Relaxed structures: TiCoCu

Hydrostatic pressure was applied to TiCoCu. The atoms and the lattice relaxed at each pressure.

TiCoCu (I4mm), spin-polarized, relaxed in r2SCAN (VASP):
{"group": "I4mm", "cell": {"a": 3.067, "c": 8.132}, "sites": [["Co", "2a", 0, 0, 0.6562], ["Cu", "2a", 0, 0, 0.3225], ["Ti", "2a", 0, 0, 0.0002]]}

TiCoCu (I4mm), at 2.5 GPa, spin-polarized, relaxed in r2SCAN (VASP):
{"group": "I4mm", "cell": {"a": 3.053, "c": 8.086}, "sites": [["Co", "2a", 0, 0, 0.6563], ["Cu", "2a", 0, 0, 0.3225], ["Ti", "2a", 0, 0, 0]]}

TiCoCu (I4mm), at 2.5 GPa, spin-polarized, relaxed in PBEsol (VASP):
{"group": "I4mm", "cell": {"a": 3.019, "c": 7.985}, "sites": [["Co", "2a", 0, 0, 0.6527], ["Cu", "2a", 0, 0, 0.3237], ["Ti", "2a", 0, 0, 0.0026]]}

TiCoCu (I4mm), at 5 GPa, spin-polarized, relaxed in r2SCAN (VASP):
{"group": "I4mm", "cell": {"a": 3.039, "c": 8.043}, "sites": [["Co", "2a", 0, 0, 0.6564], ["Cu", "2a", 0, 0, 0.3226], ["Ti", "2a", 0, 0, 0.9999]]}

TiCoCu (I4mm), at 5 GPa, spin-polarized, relaxed in PBEsol (VASP):
{"group": "I4mm", "cell": {"a": 3.006, "c": 7.95}, "sites": [["Co", "2a", 0, 0, 0.6529], ["Cu", "2a", 0, 0, 0.3236], ["Ti", "2a", 0, 0, 0.0023]]}

TiCoCu (I4mm), at 7.5 GPa, spin-polarized, relaxed in r2SCAN (VASP):
{"group": "I4mm", "cell": {"a": 3.026, "c": 8.004}, "sites": [["Co", "2a", 0, 0, 0.6565], ["Cu", "2a", 0, 0, 0.3226], ["Ti", "2a", 0, 0, 0.9997]]}
